Relaxed structures from a DFT study of randomly placed H atoms on N sites in ZrN (Fm-3m); 12.0 per 100 lattice sites, or 24% of the N sites

They can include metastable forms, forms that only their symmetry keeps from distorting, and reference structures, such as a clean host or a free molecule. Many lattices were held, and may come from another functional. Learned potentials proposed many of the starting structures, and made any amorphous part.

A periodic cell (25 H, 79 N and 104 Zr atoms), relaxed in PBEsol with the lattice free:
208
Lattice="6.8396 -9.115 6.8301 -11.3884 -6.8319 -0.0052 4.5545 -6.8391 -11.382" pbc="T T T"
N -4.565 -15.97 -9.126
Zr -4.585 -13.685 -9.065
H -2.285 -13.68 -9.11
Zr 0.043 -13.666 -9.068
N -4.558 -11.4 -9.095
H 0.006 -11.407 -9.083
Zr 2.309 -11.388 -9.124
Zr -2.306 -11.332 -9.132
N -2.294 -9.107 -9.085
Zr 0.016 -9.052 -9.056
N 2.291 -9.127 -9.077
Zr 4.555 -9.107 -9.12
Zr 2.251 -6.918 -9.09
N 4.565 -6.84 -9.079
Zr -2.284 -9.126 -6.875
Zr 2.291 -9.124 -6.859
Zr 4.542 -6.843 -6.873
N 0.012 -18.262 -6.827
Zr -2.258 -18.241 -6.835
H -2.282 -15.956 -6.807
Zr 0.031 -15.956 -6.846
Zr -4.597 -15.935 -6.843
N 2.294 -15.941 -6.831
N -4.56 -13.654 -6.829
N 0.015 -13.653 -6.821
Zr 2.247 -13.679 -6.843
N 4.553 -13.677 -6.827
Zr 6.853 -13.694 -6.805
Zr -2.26 -13.628 -6.805
N -6.817 -11.411 -6.83
Zr -4.565 -11.407 -6.832
N -2.295 -11.398 -6.833
Zr 0.003 -11.384 -6.785
N 2.294 -11.404 -6.836
Zr 4.556 -11.38 -6.803
N 6.829 -11.413 -6.836
N -4.56 -9.114 -6.823
N -0.004 -9.101 -6.831
N 4.564 -9.127 -6.842
Zr 0.01 -6.813 -6.816
N 2.273 -6.834 -6.835
Zr 2.282 -4.598 -6.765
N 0.015 -20.507 -4.562
Zr 2.287 -20.476 -4.552
Zr -0.003 -18.294 -4.596
H 6.838 -18.261 -4.595
N -2.27 -18.242 -4.58
N 2.297 -18.24 -4.564
Zr 4.519 -18.247 -4.555
Zr -2.299 -15.969 -4.551
H 0.023 -15.956 -4.611
H 9.138 -15.953 -4.553
N -4.527 -15.945 -4.57
N 4.543 -15.939 -4.561
Zr 6.802 -15.886 -4.555
Zr -4.477 -13.681 -4.557
N -2.282 -13.653 -4.58
Zr -0.002 -13.656 -4.601
N 2.287 -13.668 -4.572
N 6.806 -13.655 -4.56
Zr 9.105 -13.635 -4.592
Zr -2.271 -11.452 -4.553
N -4.548 -11.398 -4.571
N -0.005 -11.42 -4.57
N 4.567 -11.406 -4.57
Zr 6.863 -11.393 -4.603
Zr -6.83 -11.326 -4.609
N -6.827 -9.108 -4.556
H -2.248 -9.063 -4.554
Zr -0.009 -9.119 -4.597
H 2.25 -9.125 -4.559
N -4.555 -6.812 -4.555
N 0.002 -6.811 -4.573
Zr 0.029 -4.562 -4.622
N 2.269 -4.568 -4.563
Zr 2.3 -15.948 -4.532
Zr 11.369 -15.942 -4.537
Zr 4.564 -13.659 -4.548
Zr 2.266 -11.444 -4.545
Zr 4.64 -9.173 -4.549
Zr -4.61 -9.117 -4.531
H 4.541 -6.851 -4.537
Zr -2.266 -6.846 -4.526
Zr 2.231 -6.785 -4.516
Zr 0.022 -20.572 -2.284
Zr -2.255 -18.209 -2.331
H -0.001 -18.204 -2.276
Zr 2.326 -18.242 -2.287
N 2.286 -15.963 -2.252
Zr 4.547 -15.956 -2.279
Zr -4.593 -15.914 -2.269
H -2.286 -15.948 -2.297
N 6.806 -15.946 -2.254
N -4.535 -13.671 -2.276
Zr -2.296 -13.653 -2.269
Zr 2.313 -13.672 -2.267
N 4.552 -13.686 -2.272
Zr 6.809 -13.722 -2.279
H 9.123 -13.665 -2.298
H 0.013 -13.646 -2.263
H -6.885 -11.389 -2.281
Zr -4.49 -11.385 -2.287
N -2.281 -11.413 -2.285
Zr 0.002 -11.376 -2.294
N 2.272 -11.392 -2.29
Zr 4.505 -11.378 -2.342
H 6.834 -11.392 -2.282
N -9.096 -9.108 -2.256
N -4.542 -9.13 -2.277
H 0.011 -9.103 -2.277
N 4.563 -9.101 -2.271
N -6.832 -6.822 -2.285
Zr -4.522 -6.847 -2.327
N -2.274 -6.825 -2.269
Zr -0.02 -6.826 -2.298
N 2.275 -6.823 -2.267
H 0.041 -4.593 -2.272
Zr 2.263 -4.54 -2.281
Zr 0.026 -15.992 -2.195
Zr -2.318 -9.105 -2.239
Zr 2.325 -9.107 -2.241
Zr -6.829 -9.041 -2.245
Zr 4.561 -6.883 -2.247
Zr -2.348 -4.54 -2.227
Zr -0.005 -2.209 -2.211
Zr 4.557 -13.686 -0.056
Zr 2.211 -11.394 -0.082
Zr -4.557 -9.158 -0.06
H -2.273 -18.228 0.002
Zr 0.044 -18.239 0.046
N -4.551 -15.931 0.002
N 0.015 -15.947 0.028
Zr 2.266 -15.926 0.007
N 4.561 -15.942 0.003
Zr -4.542 -13.693 -0.021
N -2.282 -13.663 0.017
Zr 0.015 -13.671 0.033
N 2.278 -13.68 -0.014
N 6.846 -13.69 -0.014
N -4.536 -11.416 -0.008
Zr -2.272 -11.38 -0.015
N -0.02 -11.403 -0.015
H 4.569 -11.392 -0.027
Zr 6.859 -11.389 -0.03
Zr -9.112 -9.158 -0.02
N -6.844 -9.118 -0.019
N -2.273 -9.12 -0.014
Zr 0.004 -9.122 0.044
N 2.281 -9.098 -0.015
Zr 4.572 -9.095 0.005
H -9.119 -6.829 -0.012
Zr -6.804 -6.833 -0.03
H -4.581 -6.809 -0.025
Zr -2.217 -6.838 -0.019
N 0.01 -6.831 0.001
Zr 2.27 -6.845 -0.045
N 4.554 -6.848 0.004
N -6.847 -4.555 -0.019
Zr -4.56 -4.579 -0.038
N -2.275 -4.556 -0.005
Zr -0.002 -4.557 0.029
N 2.288 -4.571 0.009
Zr -2.253 -2.339 -0.015
N -0.014 -2.274 0.019
Zr -2.275 -15.918 0.063
Zr -6.813 -11.368 0.053
Zr -6.869 -9.141 2.199
Zr 0.005 -15.951 2.257
Zr -4.536 -15.938 2.255
N -2.254 -15.93 2.289
N -4.54 -13.671 2.283
Zr -2.264 -13.667 2.275
N 0.009 -13.678 2.28
Zr 2.256 -13.666 2.256
H 4.572 -13.718 2.278
N -6.844 -11.407 2.267
Zr -4.566 -11.403 2.274
N -2.274 -11.404 2.274
Zr -0.034 -11.379 2.27
H 2.293 -11.387 2.319
Zr 4.592 -11.352 2.339
H 6.841 -11.379 2.274
H -4.551 -9.101 2.306
Zr -2.245 -9.112 2.258
N -0.018 -9.105 2.275
Zr 2.289 -9.105 2.264
N 4.562 -9.096 2.28
Zr -0.015 -6.855 2.265
N -2.261 -6.83 2.277
N 2.271 -6.842 2.272
Zr 4.557 -6.846 2.278
N 0.007 -4.567 2.276
Zr 2.304 -4.536 2.275
Zr -2.245 -18.227 2.366
Zr -2.295 -15.964 4.504
N -2.266 -13.662 4.539
N 2.264 -9.098 4.54
Zr 4.546 -9.148 4.5
N 4.564 -6.823 4.544
N -4.56 -15.923 4.561
Zr -4.562 -13.679 4.583
Zr 0.034 -13.671 4.585
N 2.278 -13.677 4.556
Zr -2.289 -11.374 4.558
N -0.013 -11.406 4.562
Zr 2.281 -11.372 4.561
N 4.556 -11.388 4.565
Zr 0.018 -9.133 4.55

A periodic cell (25 H, 79 N and 104 Zr atoms), relaxed in PBEsol with the lattice free:
208
Lattice="-11.3695 0.001 -6.8326 -4.5511 9.1078 9.1142 4.5567 9.1227 -9.1262" pbc="T T T"
N -6.836 9.124 -13.681
Zr -4.597 9.075 -13.689
N -6.847 6.822 -11.403
Zr -4.54 6.808 -11.405
Zr -6.857 9.121 -11.399
H -4.558 9.109 -11.44
Zr -2.22 9.082 -11.382
N 0.016 9.119 -11.391
N -6.822 11.404 -11.385
Zr -4.561 11.435 -11.36
Zr -2.273 6.837 -9.189
Zr -0.001 9.15 -9.185
Zr -9.145 4.574 -9.12
H -6.809 4.575 -9.111
N -9.089 6.838 -9.114
Zr -6.808 6.901 -9.134
N -4.544 6.859 -9.129
Zr -9.066 9.125 -9.111
N -6.828 9.123 -9.107
Zr -4.514 9.127 -9.057
N -2.254 9.11 -9.142
N 2.282 9.133 -9.138
N -9.073 11.404 -9.102
Zr -6.799 11.393 -9.139
N -4.562 11.399 -9.122
Zr -2.26 11.375 -9.14
Zr -9.099 13.673 -9.054
N -6.815 13.655 -9.114
Zr -9.078 2.316 -6.886
N -6.803 2.3 -6.852
Zr -2.307 4.502 -6.861
Zr -2.295 9.123 -6.891
Zr 2.333 9.124 -6.865
H -2.282 11.402 -6.856
Zr 0.013 11.434 -6.853
N 2.28 11.412 -6.853
Zr -11.372 4.571 -6.822
N -9.1 4.569 -6.834
Zr -6.812 4.552 -6.798
N -4.544 4.562 -6.836
N -11.365 6.824 -6.817
N -6.814 6.836 -6.826
Zr -4.563 6.831 -6.85
H -2.289 6.838 -6.81
Zr 0.038 6.844 -6.847
N 2.284 6.841 -6.841
Zr -9.121 6.853 -6.826
N -9.07 9.122 -6.821
Zr -6.79 9.112 -6.833
N -4.538 9.121 -6.841
H 0.022 9.126 -6.827
N -11.361 11.388 -6.827
Zr -9.132 11.371 -6.838
N -6.808 11.395 -6.839
Zr -4.527 11.41 -6.847
N -9.07 13.668 -6.827
Zr -6.788 13.68 -6.846
N -4.554 13.683 -6.839
Zr -2.313 13.719 -6.804
Zr -9.031 15.916 -6.846
N -6.795 15.943 -6.847
Zr -11.423 2.273 -4.559
H -9.095 2.283 -4.569
Zr -6.791 2.303 -4.625
N -4.544 2.296 -4.576
N -11.361 4.544 -4.574
N -2.272 4.543 -4.561
N -6.809 4.555 -4.585
Zr -4.533 4.589 -4.557
N 2.271 4.56 -4.568
Zr -11.321 6.798 -4.572
N -9.094 6.826 -4.568
N -4.544 6.837 -4.569
Zr -2.253 6.79 -4.58
N 0.017 6.838 -4.578
Zr -6.828 6.859 -4.582
Zr 2.239 6.851 -4.577
H -11.358 9.107 -4.6
Zr -9.067 9.1 -4.571
N -6.814 9.124 -4.573
Zr -4.574 9.107 -4.555
H -2.296 9.103 -4.568
Zr 0.018 9.118 -4.583
N 2.277 9.116 -4.577
Zr 2.237 11.339 -4.57
N -9.069 11.413 -4.569
N -4.546 11.38 -4.558
N 0.008 11.389 -4.568
Zr -4.516 13.594 -4.567
N -11.375 13.663 -4.553
Zr -9.088 13.679 -4.561
N -6.816 13.663 -4.563
H 2.278 13.677 -4.565
N -9.101 15.932 -4.566
Zr -6.871 15.934 -4.572
H -4.547 15.944 -4.557
Zr -9.098 4.623 -4.543
Zr -0.012 4.588 -4.521
Zr -11.351 11.421 -4.546
Zr -6.811 11.372 -4.541
Zr -2.254 11.452 -4.542
N -2.271 13.685 -4.545
Zr -0.051 13.662 -4.516
Zr -11.358 15.97 -4.516
H -6.821 2.299 -2.257
Zr -4.531 2.289 -2.272
N -2.275 2.284 -2.285
Zr 0.026 2.269 -2.263
Zr -11.338 4.503 -2.282
N -9.123 4.543 -2.275
Zr -6.829 4.548 -2.336
Zr -2.279 4.534 -2.275
N -4.54 4.555 -2.304
N 0.016 4.559 -2.283
H -11.338 6.825 -2.288
Zr -9.101 6.777 -2.274
H -6.804 6.81 -2.284
Zr -4.53 6.826 -2.282
H -2.298 6.839 -2.28
Zr 0.035 6.813 -2.294
H -9.08 9.132 -2.279
N -4.543 9.121 -2.285
H 0.013 9.118 -2.269
Zr -6.78 9.159 -2.27
Zr -13.629 11.389 -2.284
N -11.388 11.393 -2.271
Zr -9.108 11.423 -2.312
N -6.805 11.4 -2.284
Zr -4.575 11.409 -2.277
H -2.273 11.387 -2.305
Zr 0.041 11.427 -2.293
Zr -11.358 13.652 -2.322
N -9.088 13.685 -2.299
Zr -6.821 13.677 -2.27
N -4.556 13.688 -2.285
Zr -2.262 13.736 -2.264
N 0.006 13.665 -2.279
N -6.807 15.939 -2.283
Zr 0.015 15.948 -2.318
N -2.263 15.961 -2.293
Zr -2.298 9.102 -2.237
Zr -11.419 9.159 -2.224
Zr -4.545 15.959 -2.236
Zr -4.512 4.58 -0.062
Zr -4.537 13.67 -0.054
Zr -0.035 0.056 -0.006
N -4.54 2.284 -0.006
Zr -2.308 2.291 0.021
N -0.021 2.306 -0.009
Zr -9.136 4.545 -0.006
N -2.263 4.55 -0.001
H -6.816 4.562 -0.007
N -13.646 6.828 -0.001
N -9.103 6.825 0.013
Zr -2.267 6.839 0.006
Zr -6.811 6.872 0.019
N -4.537 6.854 -0.009
Zr -9.081 9.035 0.033
Zr -13.647 9.103 -0.041
N -11.373 9.105 -0.001
N -6.803 9.113 0.016
Zr -4.537 9.082 -0.027
N -2.291 9.125 0.006
Zr -0.019 9.103 0.002
Zr -11.421 11.329 0.006
N -13.649 11.4 -0.022
H -9.096 11.413 -0.019
Zr -6.772 11.384 -0.001
N -4.546 11.377 -0.007
Zr -0.019 13.598 -0.015
Zr -9.02 13.743 -0.002
N -6.797 13.669 -0.02
N -2.276 13.673 -0.009
Zr -2.335 15.944 0.006
N -4.549 15.957 -0.015
H 0.002 15.968 -0.004
Zr -11.377 6.83 0.065
Zr -2.257 11.398 0.055
Zr -9.089 6.813 2.215
H -2.282 6.836 2.232
Zr -11.314 9.119 2.229
H -4.553 4.538 2.267
Zr -2.225 4.535 2.252
Zr -4.589 6.844 2.264
N -6.824 6.85 2.267
H -13.66 9.116 2.302
N -9.083 9.102 2.273
Zr -6.835 9.106 2.269
N -4.545 9.111 2.275
Zr -2.307 9.15 2.28
Zr -4.558 11.341 2.261
Zr -9.105 11.408 2.325
N -6.829 11.361 2.283
N -2.28 11.381 2.283
H -4.559 13.694 2.27
Zr -2.227 13.667 2.255
Zr -6.751 6.819 4.549
Zr -6.834 11.406 4.536
N -4.561 6.841 4.588
Zr -2.343 6.871 4.602
H -11.356 9.09 4.553
N -6.809 9.122 4.558
Zr -4.54 9.109 4.571
N -2.29 9.12 4.586
Zr -9.067 9.156 4.566
N -4.552 11.391 4.566
Zr -6.837 9.095 6.846
N -4.574 9.116 6.831

A periodic cell (25 H, 79 N and 104 Zr atoms), relaxed in PBEsol with the lattice free:
208
Lattice="0.0043 -9.1172 9.1146 -4.551 9.1141 9.1093 -13.6466 -2.2733 -2.2792" pbc="T T T"
Zr -6.804 -2.207 -0.065
N -13.636 -2.285 0.014
Zr -11.365 -2.269 -0.016
N -9.099 -2.275 -0.005
Zr -9.091 -0.056 0.005
Zr -13.67 0.031 0.04
N -11.386 -0.009 -0.005
Zr -4.555 -0.016 0.017
N -2.279 -0.016 -0.012
H -4.545 -0.01 2.233
Zr -6.885 0.053 2.237
N -13.653 -4.533 2.292
Zr -11.362 -4.524 2.274
N -9.085 -4.542 2.281
Zr -13.66 -2.271 2.258
N -11.375 -2.28 2.291
Zr -9.128 -2.284 2.283
H -6.823 -2.276 2.264
Zr -4.527 -2.318 2.296
N -2.262 -2.287 2.289
N -13.625 -0.004 2.285
Zr -11.351 0.018 2.252
N -9.116 -0.005 2.275
Zr -2.224 0.029 2.266
N -11.383 2.276 2.282
Zr -9.087 2.274 2.335
H -6.819 -4.567 4.525
N -15.908 -0.008 4.547
N -11.379 -0.004 4.549
H -6.827 0.008 4.546
N -13.634 2.267 4.542
Zr -11.369 2.271 4.549
Zr -6.814 2.258 4.486
N -13.646 -6.825 4.56
Zr -11.367 -6.846 4.618
N -9.099 -6.84 4.57
Zr -13.648 -4.58 4.575
Zr -9.122 -4.565 4.551
N -2.285 -4.567 4.569
N -11.361 -4.544 4.581
Zr -4.537 -4.543 4.554
Zr -0.026 -4.543 4.568
N -13.643 -2.272 4.554
Zr -11.335 -2.278 4.575
N -9.096 -2.288 4.556
Zr -6.824 -2.259 4.599
N -4.539 -2.281 4.56
Zr -2.288 -2.254 4.565
Zr -13.679 0.032 4.567
Zr -9.113 0.004 4.561
Zr -4.535 0.008 4.615
N -2.278 0.008 4.572
Zr -2.282 2.241 4.553
Zr -15.927 2.279 4.569
N -9.108 2.285 4.552
N -4.537 2.29 4.566
Zr -13.687 4.484 4.561
Zr -9.115 4.554 4.562
Zr -4.56 4.562 4.558
H -2.313 4.552 4.567
H -13.651 -9.121 6.831
Zr -11.298 -9.11 6.839
N -9.086 -9.112 6.827
Zr -13.592 -6.771 6.84
N -11.36 -6.832 6.83
Zr -9.071 -6.822 6.766
N -6.821 -6.834 6.84
Zr -4.549 -6.786 6.811
N -2.264 -6.833 6.821
Zr -11.369 -4.555 6.814
N -4.55 -4.565 6.824
Zr -2.274 -4.574 6.813
N -13.632 -4.547 6.823
N -9.093 -4.539 6.826
Zr -13.653 -2.298 6.805
N -11.357 -2.277 6.829
Zr -9.077 -2.273 6.817
N -6.826 -2.273 6.844
Zr -4.559 -2.276 6.754
N -2.256 -2.271 6.824
Zr -15.862 -0.041 6.842
N -13.628 -0.01 6.819
N -9.117 -0.012 6.827
N -4.547 0.002 6.844
H -15.927 2.283 6.827
Zr -13.61 2.298 6.837
N -11.379 2.271 6.816
Zr -9.129 2.283 6.784
H -6.828 2.284 6.83
Zr -4.488 2.305 6.773
Zr -15.9 4.597 6.828
N -13.629 4.561 6.832
Zr -11.38 4.555 6.78
N -9.109 4.567 6.826
N -4.552 4.571 6.827
N -15.922 6.831 6.832
N -11.381 6.826 6.826
Zr -9.107 6.771 6.815
N -6.818 6.83 6.845
Zr -4.54 6.803 6.805
Zr -6.857 -9.112 6.869
Zr -6.816 -4.571 6.891
Zr -11.367 0.001 6.858
Zr -6.814 -0.022 6.909
Zr -2.307 0.009 6.857
Zr -6.822 4.587 6.901
Zr -13.638 6.819 6.888
N -6.823 -9.111 9.103
Zr -11.401 -6.892 9.11
Zr -6.74 -6.864 9.114
Zr -2.325 -6.916 9.096
N -13.629 -6.835 9.109
H -9.103 -6.822 9.118
N -4.547 -6.822 9.115
H -15.892 -4.557 9.109
Zr -13.667 -4.625 9.105
H -11.403 -4.57 9.113
N -6.813 -4.564 9.113
Zr -4.581 -4.596 9.104
H -2.288 -4.565 9.132
Zr -9.036 -4.516 9.11
H -13.649 -2.278 9.13
N -9.099 -2.276 9.106
Zr -6.879 -2.265 9.121
Zr -15.982 -2.225 9.097
Zr -11.335 -2.203 9.126
H -4.553 -2.236 9.116
Zr -2.227 -2.222 9.072
N -15.932 0.005 9.119
N -11.382 0.002 9.119
Zr -9.085 -0.031 9.052
N -6.81 -0.011 9.11
Zr -4.543 0.001 9.115
N -2.274 0.008 9.097
Zr -13.68 0.065 9.058
Zr -11.432 2.215 9.11
H -4.586 2.244 9.118
Zr -15.921 2.272 9.123
N -13.647 2.285 9.114
H -9.069 2.282 9.104
Zr -18.181 4.538 9.113
Zr -13.713 4.547 9.107
N -15.937 4.572 9.116
H -11.368 4.558 9.13
Zr -9.067 4.613 9.105
N -6.826 4.587 9.109
Zr -4.585 4.597 9.107
N -9.086 6.833 9.104
N -4.565 6.834 9.105
Zr -6.852 6.86 9.107
Zr -4.55 9.071 9.119
Zr -6.843 2.273 9.186
Zr -2.278 -4.617 11.345
Zr -6.817 -4.55 11.345
Zr -6.76 0.02 11.314
H -15.931 2.288 11.339
Zr -13.609 -6.816 11.369
N -6.826 -6.825 11.368
Zr -4.545 -6.76 11.422
N -2.28 -6.833 11.387
N -13.636 -4.562 11.394
Zr -11.383 -4.553 11.418
N -9.1 -4.554 11.399
N -4.551 -4.565 11.394
Zr -15.9 -4.495 11.434
Zr -13.631 -2.352 11.383
N -15.924 -2.28 11.389
N -11.361 -2.295 11.386
Zr -9.096 -2.336 11.412
N -6.827 -2.274 11.389
Zr -15.944 -0.069 11.393
H -13.619 0.011 11.374
Zr -11.368 -0.022 11.353
H -9.128 0.011 11.4
N -4.554 0.003 11.395
Zr -13.579 2.335 11.403
N -11.38 2.273 11.387
Zr -9.12 2.333 11.439
N -6.81 2.287 11.417
Zr -4.53 2.299 11.437
Zr -11.368 4.494 11.362
Zr -6.822 4.53 11.352
N -9.087 4.564 11.398
N -4.552 4.567 11.401
Zr -4.608 -2.303 11.457
H -13.649 -2.299 13.628
N -15.934 -4.546 13.669
N -11.335 -4.548 13.661
H -6.781 -4.544 13.66
Zr -15.961 -2.266 13.675
Zr -11.32 -2.319 13.661
N -9.097 -2.294 13.669
N -4.554 -2.277 13.674
Zr -6.842 -2.231 13.673
N -15.944 0.003 13.688
Zr -13.707 0.043 13.703
H -11.368 0.035 13.679
Zr -9.112 0 13.664
H -6.831 -0.039 13.668
Zr -4.485 -0.009 13.666
Zr -11.357 2.24 13.662
N -9.087 2.304 13.658
Zr -6.845 2.317 13.667
N -4.53 2.277 13.665
N -4.535 -0.016 15.947
Zr -4.553 2.297 15.899
H -9.102 0.002 15.979
Zr -6.774 0.017 15.992
